Relaxed surfaces of La2MgIn3 (Fmmm)

Miller indices refer to the conventional cell with roughly a = 7.7 Å, b = 10.1 Å, c = 17.5 Å. A slab's termination, or an adsorbate's site, needn't be the most stable one. Unless it was free, the lattice is the bulk crystal's, which may come from another functional.

A (114) slab (36 In, 24 La and 12 Mg atoms), relaxed in r2SCAN+rVV10 with the first 30 atoms held:
72
Lattice="6.3237 0 0 -0.0844 29.9874 0 0 0 27.3856" pbc="T T F"
Mg 3.942 14.121 11.646
In 0.738 29.113 11.644
La 1.184 8.704 11.923
La 4.318 23.683 11.933
In 4.764 3.274 12.212
Mg 1.56 18.266 12.209
In 0.418 5.362 12.506
In 3.524 20.347 12.512
La 0.78 14.941 12.81
La 3.9 29.935 12.81
In 4.346 9.526 13.115
In 1.156 24.529 13.109
In 0 11.615 13.409
Mg 3.12 26.61 13.411
La 3.58 6.184 13.698
La 0.362 21.193 13.687
Mg 0.822 0.768 13.974
In 3.942 15.763 13.976
In 2.786 2.848 14.277
In 5.92 17.851 14.271
La 3.162 12.436 14.575
La -0.042 27.43 14.575
In 0.418 7.031 14.874
In 3.524 22.015 14.88
Mg 2.382 9.111 15.176
In 5.502 24.104 15.174
La 5.948 3.695 15.452
La 2.758 18.673 15.463
Mg 0 13.257 15.739
In 3.12 28.252 15.741
In 0.794 1.584 8.113
In 2.697 3.753 8.341
La 5.682 28.573 8.549
Mg 3.74 22.931 8.868
In 5.544 25.205 9.008
La 5.672 4.885 9.252
La 2.173 19.873 9.441
In 2.575 29.455 9.421
Mg 4.56 1.683 9.67
In 0.07 14.133 9.734
In 1.911 16.438 9.968
La 2.107 26.209 10.136
La 5.042 11.161 10.243
In 5.411 20.697 10.28
Mg 2.599 5.646 10.511
In 1.049 22.965 10.482
In 4.675 7.674 10.783
La 4.856 17.433 10.967
La 1.497 2.448 11.234
In 1.955 11.912 11.245
In 5.289 26.848 11.474
In 4.977 0.529 15.911
In 1.987 15.466 16.141
La 2.445 24.93 16.151
La 5.41 9.945 16.419
In 5.59 19.703 16.603
In 2.892 4.412 16.904
Mg 1.343 21.731 16.875
In 4.855 6.68 17.106
La 5.224 16.217 17.142
La 1.835 1.168 17.25
In 2.031 10.939 17.418
In 3.872 13.244 17.651
Mg 5.705 25.695 17.715
La 1.768 7.505 17.945
In 1.282 27.91 17.965
La 4.594 22.493 18.134
In 4.721 2.173 18.378
Mg 0.202 4.447 18.518
La 4.499 28.792 18.836
In 1.245 23.625 19.045
In 3.148 25.793 19.273

A (133) slab (24 In, 16 La and 8 Mg atoms), relaxed in r2SCAN+rVV10 with the first 16 atoms held:
48
Lattice="9.9756 0 0 -2.4987 12.4196 0 0 0 26.4313" pbc="T T F"
In 2.471 3.511 11.868
In 7.482 3.512 11.871
In -0.024 7.648 11.859
In 4.987 7.649 11.862
La 2.479 9.96 12.544
La 7.467 9.971 12.54
Mg -0.026 4.009 13.208
In 4.978 4.016 13.227
In -0.019 12.287 13.204
Mg 4.985 12.294 13.223
La 2.479 6.343 13.887
La 7.467 6.332 13.891
In -0.024 0.371 14.56
In 4.987 0.372 14.563
In -0.028 8.654 14.569
In 4.983 8.655 14.572
In 7.493 5.86 7.996
Mg -0.171 1.109 8.13
La -0.161 8.487 8.536
La 5.084 8.459 8.504
In 7.413 2.862 8.986
In 7.436 10.656 9.149
In 2.452 10.321 9.184
In 2.503 2.124 9.254
La 0.185 4.722 9.737
La 4.825 4.753 9.783
In 2.463 7.231 10.316
Mg -0.023 11.559 10.258
Mg 7.486 6.955 10.591
In 4.963 11.018 10.584
La 5.1 1.17 11.026
La -0.068 1.19 11.285
La 7.526 2.693 15.146
La 2.358 2.713 15.406
In -0.004 5.285 15.848
Mg 7.449 9.348 15.84
In 2.496 9.072 16.115
Mg 4.982 4.743 16.174
La 0.134 11.55 16.648
La 4.773 11.581 16.694
In 4.954 1.759 17.177
In 2.507 5.982 17.247
In 7.499 5.647 17.283
In 0.044 1.021 17.446
La -0.125 7.843 17.927
La 5.12 7.815 17.895
Mg 7.629 2.774 18.301
In 7.441 10.443 18.435

A (151) slab (36 In, 24 La and 12 Mg atoms), relaxed in r2SCAN+rVV10 with the first 28 atoms held:
72
Lattice="9.4683 0 0 -1.5141 18.3909 0 0 0 26.5508" pbc="T T F"
In 2.912 4.871 11.043
Mg 2.133 14.074 11.031
In 8.147 2.602 11.664
Mg 7.412 11.79 11.675
La 4.734 2.033 11.834
La 3.972 11.218 11.837
In 1.321 1.459 11.986
In 0.544 10.666 11.993
In 5.819 8.384 12.636
In 5.042 17.591 12.642
La 2.391 7.832 12.792
La 1.629 17.017 12.795
Mg 8.419 7.26 12.953
In 7.684 16.448 12.965
Mg 4.231 4.976 13.597
In 3.452 14.179 13.586
La 0.791 4.404 13.759
La 0.038 13.61 13.756
In 6.831 3.851 13.915
In 6.094 13.036 13.908
In 2.637 1.57 14.558
In 1.861 10.776 14.564
La 8.678 1.017 14.714
La 7.916 10.203 14.717
Mg 5.238 0.445 14.875
In 4.503 9.634 14.887
In 0.27 7.364 15.508
Mg -0.465 16.553 15.519
Mg 5.596 6.015 7.895
In 4.868 15.674 7.88
In 8.404 5.588 8.112
La 2.139 6.43 8.121
In 7.601 14.65 8.108
La 1.546 15.644 8.093
In 4.01 3.531 8.702
In 3.471 12.944 8.682
Mg 6.861 2.913 8.903
La 0.807 3.104 9.04
In 6.227 11.891 8.986
La 0.13 12.188 8.983
Mg 2.762 0.419 9.514
In 1.621 9.188 9.728
La 7.776 8.768 9.778
La 7.131 17.919 9.881
In 4.34 7.964 10.054
In 3.643 17.236 10.102
In -0.515 15.108 10.717
In 0.211 6.007 10.755
La 6.318 5.434 10.994
La 5.589 14.63 11.025
La 5.547 15.996 15.526
La 6.332 6.802 15.557
In 2.971 6.228 15.796
In 2.183 15.519 15.834
In 7.492 13.391 16.449
In 8.31 4.271 16.497
La 4.005 12.708 16.669
In 1.561 3.048 16.823
La 4.874 3.467 16.773
Mg 0.419 11.817 17.036
La 2.374 9.131 17.511
La 3.052 0.048 17.567
In 6.423 0.345 17.564
Mg 5.79 9.322 17.648
In 8.64 8.705 17.849
In 7.665 17.682 17.869
La 1.042 5.806 18.429
In 4.247 6.647 18.439
In 3.535 15.977 18.443
La 0.122 14.982 18.458
Mg 7.054 6.22 18.656
In 6.268 14.953 18.671

A (010) slab (18 In, 12 La and 6 Mg atoms), relaxed in r2SCAN+rVV10 with the first 12 atoms held:
36
Lattice="7.7621 0 0 -3.8811 8.6364 0 0 0 28.1305" pbc="T T F"
In 0 1.448 12.813
In 3.881 1.448 12.83
La -1.941 4.318 12.822
La 1.941 4.318 12.822
In 0 7.188 12.83
In 3.881 7.188 12.813
La 1.929 0 15.318
La 5.833 0 15.318
In 0 2.892 15.318
Mg 3.881 2.894 15.318
Mg 0 5.742 15.318
In 3.881 5.745 15.318
In 0 1.489 7.731
In 3.881 1.495 7.673
In 0 7.142 7.673
In 3.881 7.148 7.731
La -1.941 4.318 7.803
La 1.941 4.318 7.803
La 1.96 0 10.279
La 5.802 0 10.279
Mg 0 2.89 10.305
In 3.881 2.889 10.302
In 0 5.747 10.302
Mg 3.881 5.746 10.305
In 3.881 1.452 17.766
In 0 7.185 17.766
In 0 1.458 17.86
La -1.941 4.318 17.893
La 1.941 4.318 17.893
In 3.881 7.178 17.86
La 2.038 0 20.225
La 5.724 0 20.225
In 3.881 2.77 20.412
In 0 5.866 20.412
Mg 0 2.963 20.485
Mg 3.881 5.674 20.485

A (117) slab (30 In, 20 La and 10 Mg atoms), relaxed in r2SCAN+rVV10 with the first 24 atoms held:
60
Lattice="6.3237 0 0 2.2975 23.1225 0 0 0 28.0248" pbc="T T F"
In 3.524 9.786 12.198
Mg 4.679 21.361 12.218
La 3.162 1.613 12.394
La 4.318 13.166 12.398
In 3.942 4.988 12.573
In 5.084 16.552 12.595
In 5.92 6.953 13.338
In 7.061 18.518 13.36
La 6.685 10.34 13.536
La 7.841 21.893 13.539
Mg 6.324 2.145 13.715
In 7.479 13.72 13.736
In 1.964 4.101 14.486
Mg 3.12 15.676 14.507
La 2.758 7.481 14.687
La 3.9 19.051 14.683
In 3.524 10.868 14.884
In 4.679 22.426 14.862
In 4.36 1.269 15.627
In 5.502 12.833 15.649
La 5.126 4.655 15.824
La 6.282 16.208 15.828
In 5.92 8.035 16.025
Mg 7.061 19.582 16.004
La 4.916 1.563 8.219
In 6.38 4.544 8.271
In 1.893 6.717 8.768
In 1.791 2.027 8.99
La 3.594 21.855 9.129
La 2.06 10.046 9.25
Mg 3.605 13.23 9.269
Mg 3.586 4.347 9.654
In 5.449 15.372 9.901
La 4.994 7.407 10.018
In 5.278 10.791 10.048
La 5.816 18.767 10.223
In 6.772 21.988 10.195
In 7.296 12.889 10.826
In 6.403 0.947 11.144
La 2.051 16.082 11.186
In 2.628 19.459 11.224
La 0.65 4.357 11.443
Mg 1.863 7.481 11.522
Mg 1.229 10.316 16.713
La 2.404 13.418 16.777
In 2.781 21.57 16.919
La 1.079 1.754 17.005
In 2.964 17.02 17.082
In 2.146 4.924 17.397
In 4.774 19.102 17.876
La 6.016 22.165 18.044
In 4.15 7.013 18.175
La 4.416 10.376 18.169
In 3.979 2.44 18.312
Mg 5.727 13.487 18.635
Mg 5.832 4.57 18.955
La 1.034 7.733 18.975
In 7.725 15.607 18.986
In 7.392 11.025 19.495
In 3.01 13.049 19.885

A (117) slab (48 In, 32 La and 16 Mg atoms), relaxed in r2SCAN+rVV10 with the first 24 atoms held:
96
Lattice="6.3237 0 0 2.2975 23.1225 0 0 0 34.8917" pbc="T T F"
In 4.36 1.269 15.627
In 5.502 12.833 15.649
La 5.126 4.655 15.824
La 6.282 16.208 15.828
In 5.92 8.035 16.025
Mg 7.061 19.582 16.004
Mg 1.56 9.992 16.796
In 2.702 21.539 16.775
La 1.198 1.796 16.976
La 2.34 13.366 16.972
In 1.964 5.183 17.173
In 3.12 16.741 17.151
In 3.942 7.148 17.938
In 5.098 18.706 17.916
La 4.722 10.523 18.117
La 5.863 22.093 18.113
In 4.36 2.351 18.314
Mg 5.502 13.898 18.293
Mg 6.324 4.307 19.085
In 7.465 15.854 19.064
La 0.78 7.681 19.261
La 1.936 19.234 19.265
In 1.56 11.056 19.44
In 2.702 22.621 19.462
La 4.932 1.552 8.261
In 6.384 4.524 8.391
In 1.857 6.732 8.747
In 1.796 2.034 8.998
La 3.622 21.873 9.036
Mg 3.559 13.224 9.329
La 2.047 10.025 9.357
Mg 3.496 4.373 9.637
La 5.026 7.417 9.891
In 5.417 15.354 9.903
In 5.225 10.822 10.025
In 6.805 21.93 10.171
La 5.755 18.745 10.3
In 7.19 12.93 10.76
La 2.096 16.11 11.132
In 2.564 19.531 11.147
In 0.155 0.897 11.158
Mg 1.87 7.377 11.54
La 0.51 4.293 11.596
Mg 4.593 21.477 12.137
In 3.711 9.574 12.247
La 3.33 1.68 12.282
In 3.769 5.104 12.509
La 4.119 13.108 12.506
In 5.241 16.353 12.67
In 5.755 7.159 13.23
La 6.779 10.448 13.416
In 7.188 18.434 13.354
In 7.32 13.87 13.611
La 7.779 21.817 13.57
Mg 0.261 1.809 13.856
Mg 3.037 15.785 14.456
In 2.082 3.945 14.556
La 3.934 19.071 14.631
La 2.676 7.468 14.78
In 4.669 22.432 14.842
In 3.577 10.798 14.91
In 3.475 13.091 20.174
In 2.407 1.478 20.297
La 4.371 16.434 20.332
La 3.094 4.782 20.483
In 4.958 19.949 20.549
Mg 4.027 8.066 20.638
Mg 6.798 22.078 21.264
La 5.672 2.079 21.413
In 6.043 10.018 21.463
In 6.151 5.512 21.707
La 6.584 13.43 21.685
In 7.606 16.723 21.852
In 1.782 7.548 22.412
La 2.931 10.756 22.57
In 3.269 18.778 22.643
In 3.339 14.271 22.839
La 3.689 22.231 22.909
Mg 2.714 2.265 23.192
La 6.471 19.53 23.503
Mg 5.179 16.442 23.576
In 4.544 4.448 23.9
In 6.882 23.094 23.928
La 4.928 7.788 23.958
In 6.165 10.929 24.321
In 6.415 2.092 24.643
La 1.403 5.142 24.81
In 1.788 13.041 25.046
In 1.594 8.516 25.181
La 2.025 16.415 25.161
Mg 3.482 19.479 25.589
Mg 3.441 10.64 25.761
La 4.968 13.786 25.763
In 5.447 21.634 25.875
In 5.1 17.055 26.382
In 6.998 19.136 26.677

A (315) slab (36 In, 24 La and 12 Mg atoms), relaxed in r2SCAN+rVV10 with the first 26 atoms held:
72
Lattice="12.6398 0 0 -4.3402 13.0583 0 0 0 27.1457" pbc="T T F"
In 9.437 4.301 11.215
In -1.234 11.63 11.886
In 5.075 11.647 11.876
La 1.922 10.211 12.052
La 8.235 10.212 12.061
Mg -1.228 8.774 12.23
In 5.071 8.776 12.214
In 5.085 3.061 12.904
Mg 11.385 3.064 12.888
La 1.922 1.625 13.057
La 8.234 1.626 13.066
In 5.082 0.19 13.242
In 11.391 0.207 13.231
In 0.719 7.536 13.903
In 7.05 7.518 13.914
La 3.88 6.1 14.089
La 10.207 6.099 14.08
In 0.716 4.664 14.242
Mg 7.056 4.662 14.258
In -3.61 12.007 14.932
Mg 2.69 12.01 14.916
La -0.461 10.572 15.094
La 5.866 10.571 15.085
In 9.026 9.136 15.27
In 2.695 9.153 15.259
In 9.004 3.424 15.931
La 2.244 5.453 8.093
La 8.441 5.486 8.093
In -1.237 6.897 8.081
In 5.155 6.861 8.12
Mg -1.17 4.039 8.445
In 5.134 4 8.446
La 4.15 9.786 8.999
La -2.056 9.882 8.968
Mg 7.119 11.34 9.022
In 0.819 11.316 9.09
In 0.923 8.408 9.37
In 7.22 8.469 9.383
La 4.233 1.255 9.91
In 0.926 2.735 10.013
In 7.287 2.73 9.998
La 10.587 1.286 10.057
Mg 2.97 12.903 10.3
In -3.415 12.899 10.387
In 9.478 7.196 10.79
Mg 3.097 7.167 10.852
La -0.006 5.717 11.125
In 3.104 4.31 11.183
La 6.341 5.749 11.155
La -0.54 1.976 15.99
La 5.807 2.008 16.021
In 2.698 3.415 15.963
Mg 2.704 0.558 16.294
In 8.963 0.529 16.356
Mg -1.509 7.88 16.845
In 4.876 7.885 16.759
In -1.486 4.995 17.148
In 4.875 4.99 17.133
La 7.854 6.439 17.089
La 1.568 6.47 17.236
In 6.881 12.315 17.763
In 0.538 12.375 17.775
Mg 6.982 9.444 18.124
In 0.642 9.467 18.056
La -2.689 10.998 18.146
La 3.517 10.901 18.178
In 0.667 3.726 18.7
Mg 6.972 3.686 18.701
In 0.646 0.865 19.025
In 7.038 0.828 19.065
La 10 2.239 19.053
La 3.557 2.272 19.052

A (014) slab (36 In, 24 La and 12 Mg atoms), relaxed in r2SCAN+rVV10 with the first 26 atoms held:
72
Lattice="7.7621 0 0 -3.8811 21.758 0 0 0 27.5303" pbc="T T F"
La -1.941 12.016 11.783
La 1.941 12.016 11.783
In 0 14.873 12.102
Mg 3.881 14.872 12.1
In 0 17.746 12.432
In 3.881 17.729 12.439
La -1.952 20.604 12.774
La 1.952 20.604 12.774
In 0 1.72 13.109
In 3.881 1.703 13.116
Mg 0 4.577 13.449
In 3.881 4.576 13.447
La 1.941 7.433 13.765
La 5.822 7.433 13.765
Mg 0 10.29 14.081
In 3.881 10.291 14.084
In 0 13.147 14.421
In 3.881 13.163 14.414
La -1.929 16.021 14.756
La 1.929 16.021 14.756
In 0 18.895 15.091
In 3.881 18.879 15.098
Mg 0 21.752 15.431
In 3.881 21.751 15.428
La 1.941 2.851 15.747
La 5.822 2.851 15.747
In 4.295 2.371 8.055
Mg -0.35 2.54 8.113
In 3.525 5.263 8.306
La 1.884 21.178 8.298
In 0.369 5.335 8.376
La 5.821 7.877 8.709
La 1.924 8.142 8.786
In -0.4 10.739 9.053
In 4.204 10.826 9.077
Mg 0.424 13.603 9.32
In 3.589 13.794 9.374
La -1.995 16.454 9.877
La 1.96 16.722 9.906
Mg -0.508 19.407 9.89
In 4.099 19.379 9.972
In 0.388 0.589 10.321
In 3.563 0.585 10.374
La 5.839 3.353 10.834
La 1.99 3.518 10.795
In -0.227 6.284 11.109
In 4.131 6.293 11.086
Mg 3.718 9.151 11.436
In 0.229 9.135 11.463
In -0.229 5.731 16.067
Mg 4.044 5.716 16.094
In 0.227 8.582 16.421
In 3.631 8.573 16.444
La -1.99 11.348 16.735
La 1.924 11.513 16.696
In -0.388 14.278 17.21
In 4.2 14.282 17.156
In -0.218 17.246 17.558
Mg 4.389 17.217 17.641
La 1.921 19.902 17.624
La -1.886 20.17 17.653
In 4.173 1.073 18.157
Mg 7.338 1.264 18.21
In 3.558 4.04 18.454
In 0.4 4.128 18.478
La 5.838 6.725 18.745
La 1.941 6.989 18.822
In -0.369 9.532 19.154
In 4.237 9.603 19.225
La 1.997 15.447 19.233
Mg 0.35 12.326 19.417
In 3.467 12.495 19.475

A (100) slab (18 In, 12 La and 6 Mg atoms), relaxed in r2SCAN+rVV10 with the first 12 atoms held:
36
Lattice="9.9756 0 0 -4.9782 8.6447 0 0 0 25.3543" pbc="T T F"
In 2.499 1.429 11.701
Mg 7.47 1.449 11.701
In -0.009 2.878 11.701
In 5.002 2.875 11.701
In -0.005 5.77 11.701
In 5.006 5.766 11.701
Mg -2.473 7.196 11.701
In 2.499 7.216 11.701
La 4.988 0 13.642
La -2.489 4.322 13.642
La 2.499 4.322 13.63
La 0 0 13.653
Mg 4.997 2.878 7.732
Mg 0.001 5.766 7.732
In 2.5 1.436 8.142
In 7.48 1.443 8.116
In -0.003 2.883 8.142
In 5 5.761 8.142
In -2.482 7.202 8.116
In 2.497 7.208 8.142
La 4.988 0 9.641
La -2.489 4.322 9.641
La 0 0 9.724
La 2.499 4.322 9.676
Mg 4.992 2.881 15.336
Mg 0.006 5.764 15.336
In 7.45 1.46 15.653
In -2.452 7.185 15.653
In 2.541 1.462 15.866
In -0.001 2.932 15.866
In 4.999 5.713 15.866
In 2.456 7.183 15.866
La 0 0 17.5
La 4.988 0 17.457
La -2.489 4.322 17.457
La 2.499 4.322 17.499

A (110) slab (24 In, 16 La and 8 Mg atoms), relaxed in r2SCAN+rVV10 with the first 18 atoms held:
48
Lattice="6.3237 0 0 0 17.2727 0 0 0 27.915" pbc="T T F"
In 0 2.892 12.425
La 3.162 4.318 12.425
Mg 0 5.742 12.425
Mg 0 11.531 12.425
La 3.162 12.955 12.425
In 0 14.381 12.425
La 1.184 0 13.948
In 4.346 1.448 13.963
In 4.36 7.188 13.952
La 1.198 8.636 13.967
In 4.36 10.085 13.952
In 4.346 15.824 13.963
Mg 2.382 2.894 15.49
La 5.544 4.318 15.49
In 2.382 5.745 15.49
In 2.382 11.528 15.49
La 5.544 12.955 15.49
Mg 2.382 14.379 15.49
La 2.915 0 7.891
In 0.024 1.466 8.155
In 0.024 15.807 8.155
La 0.854 4.405 9.339
La 0.854 12.868 9.339
Mg 4.181 2.9 9.507
Mg 4.181 14.373 9.507
In 4.245 5.771 9.595
In 4.245 11.502 9.595
La 5.218 8.636 10.746
In 1.962 1.475 10.804
In 1.962 15.798 10.804
La 5.051 0 10.995
In 2.189 7.183 11.111
In 2.189 10.089 11.111
In 0.192 1.453 16.804
In 0.192 15.82 16.804
La 3.654 8.636 16.92
In 0.42 7.162 17.111
In 0.42 10.111 17.111
La 3.488 0 17.169
In 4.461 2.865 18.32
In 4.461 14.407 18.32
Mg 4.525 5.736 18.408
Mg 4.525 11.536 18.408
La 1.528 4.231 18.576
La 1.528 13.041 18.576
In 2.358 7.171 19.76
In 2.358 10.102 19.76
La 5.791 8.636 20.024

A (014) slab (36 In, 24 La and 12 Mg atoms), relaxed in r2SCAN+rVV10 with the first 26 atoms held:
72
Lattice="7.7621 0 0 -3.8811 21.758 0 0 0 27.5303" pbc="T T F"
La -1.952 12.593 11.783
La 1.952 12.593 11.783
In 0 15.451 12.125
In 3.881 15.467 12.118
In 0 18.323 12.456
Mg 3.881 18.324 12.458
La -1.941 21.181 12.774
La 1.941 21.181 12.774
Mg 0 2.279 13.09
In 3.881 2.28 13.093
In 0 5.136 13.43
In 3.881 5.153 13.423
La 1.929 8.011 13.765
La 5.833 8.011 13.765
In 0 10.885 14.1
In 3.881 10.868 14.107
Mg 0 13.742 14.44
In 3.881 13.741 14.437
La -1.941 16.598 14.756
La 1.941 16.598 14.756
Mg 0 19.455 15.072
In 3.881 19.456 15.075
In 0 0.57 15.405
In 3.881 0.554 15.412
La 1.952 3.428 15.747
La 5.81 3.428 15.747
La 1.906 0.009 7.976
In 0.327 2.805 8.179
In 3.446 2.956 8.225
Mg 0.501 5.706 8.372
In 3.567 5.869 8.399
La 5.711 8.606 8.854
La 2.046 8.763 8.852
In 4.168 11.508 8.996
Mg -0.394 11.631 8.983
In 3.492 14.399 9.317
In 0.335 14.453 9.365
La -1.946 16.952 9.793
La 1.924 17.265 9.84
In -0.356 19.897 10.016
In 4.175 19.901 10.031
Mg 4.327 1.024 10.28
In 7.534 1.041 10.427
La 5.83 4.053 10.548
La 1.921 3.99 10.966
In -0.237 6.884 11.027
Mg 4.021 6.877 11.106
In 0.123 9.773 11.356
In 3.796 9.751 11.444
In 3.966 6.27 16.086
In -0.123 6.248 16.175
Mg 3.741 9.144 16.424
In 0.237 9.137 16.504
La -1.921 12.031 16.564
La 1.932 11.969 16.983
In 0.228 14.98 17.103
Mg 3.435 14.997 17.25
In -0.294 17.878 17.5
In 4.237 17.882 17.514
La 1.957 20.514 17.69
La -1.935 20.827 17.738
In 4.27 1.623 18.213
In 7.427 1.568 18.165
Mg 0.394 4.391 18.548
In 3.594 4.513 18.535
La 5.717 7.258 18.678
La 2.052 7.415 18.676
In 4.196 10.152 19.131
Mg -0.501 10.315 19.158
In 4.316 13.065 19.305
In -0.327 13.216 19.351
La -1.906 16.012 19.555
